Relaxed structures: In0.125Ga0.875As/In0.5625Al0.1875Ga0.25P on GaAs(001)

Each layer is strained to the substrate's lattice, and an alloy is one quasirandom cell.

A superlattice of the two layers (Al4As24Ga25In19P24), relaxed in r2SCAN:
96
Lattice="7.9917 0 0 0 7.9917 0 0 0 34.4584" pbc="T T T"
In 0.017 0.015 0.717
Ga 3.985 0.005 0.785
Ga 0.01 3.999 0.76
Ga 3.986 3.999 0.796
As 1.99 3.977 2.222
As 6.004 4.09 2.152
As 5.921 7.902 2.214
As 2.074 0.026 2.288
Ga 2.007 5.984 3.646
Ga 2.01 2.015 3.689
In 5.989 2.016 3.674
Ga 5.986 5.982 3.671
As 0.007 5.995 5.073
As 3.991 5.983 5.086
As 0.091 1.998 5.17
As 3.911 2.005 5.183
Ga 0.02 4.016 6.527
Ga 3.983 4.015 6.524
Ga 0.018 7.972 6.528
Ga 3.981 7.97 6.528
As 2.012 4.01 7.933
As 5.985 3.998 7.908
As 5.996 7.989 7.926
As 2 7.978 7.951
Ga 2.012 2.009 9.334
Ga 5.984 2.008 9.332
Ga 2.012 5.984 9.333
Ga 5.982 5.983 9.329
As 0.004 2.072 10.713
As 0.012 5.921 10.686
As 3.984 5.994 10.749
As 3.996 1.99 10.775
Ga 0.026 4.014 12.17
Ga 3.984 4.009 12.165
In 0.027 7.976 12.238
Ga 3.979 7.969 12.183
As 5.997 4.078 13.526
As 2.01 4.004 13.62
As 5.878 7.891 13.661
As 2.123 7.985 13.754
Ga 2.05 2.038 15.085
In 5.962 2.031 15.091
Ga 5.953 5.941 15.083
Ga 2.041 5.954 15.118
As 7.974 5.987 16.442
As 0.108 1.993 16.503
As 3.905 2.099 16.63
As 4.016 5.881 16.574
In 0 3.998 18.103
Ga 3.988 3.993 18.114
In 0 7.98 18.104
In 3.995 7.982 18.11
P 5.884 3.894 19.522
P 2.102 4.019 19.502
P 5.995 0.106 19.644
P 1.995 7.967 19.619
Al 5.957 2.038 21.003
In 5.958 5.958 20.987
In 2.035 2.034 21.054
In 2.041 5.954 21.098
P 7.869 2.116 22.394
P 4.123 1.999 22.51
P 7.955 5.891 22.497
P 4.043 5.997 22.612
In 7.918 0.029 23.848
Ga 7.93 3.982 23.841
Al 4.051 0.019 23.862
Ga 4.049 3.981 23.851
P 1.992 3.98 25.045
P 2.096 0.011 25.145
P 5.989 3.989 25.25
P 5.874 -0.001 25.361
In 2.032 2.031 26.619
Al 5.963 2.025 26.615
In 2.028 5.957 26.613
Ga 5.959 5.954 26.62
P 7.886 1.998 27.945
P 7.878 5.994 27.975
P 4.106 2.106 28.054
P 4.107 5.892 28.082
In 4.06 0.02 29.485
In 7.916 0.019 29.489
Ga 4.057 3.98 29.469
In 7.923 3.979 29.486
P 2.108 3.983 30.777
P 1.995 0.012 30.907
P 5.871 3.898 30.978
P 5.986 0.106 31.112
In 2.045 5.95 32.336
In 2.041 2.043 32.388
In 5.948 5.956 32.445
Al 5.949 2.044 32.451
P 7.909 2.131 33.777
P 0.04 5.879 33.832
P 4.075 2.008 33.92
P 3.952 5.993 33.972
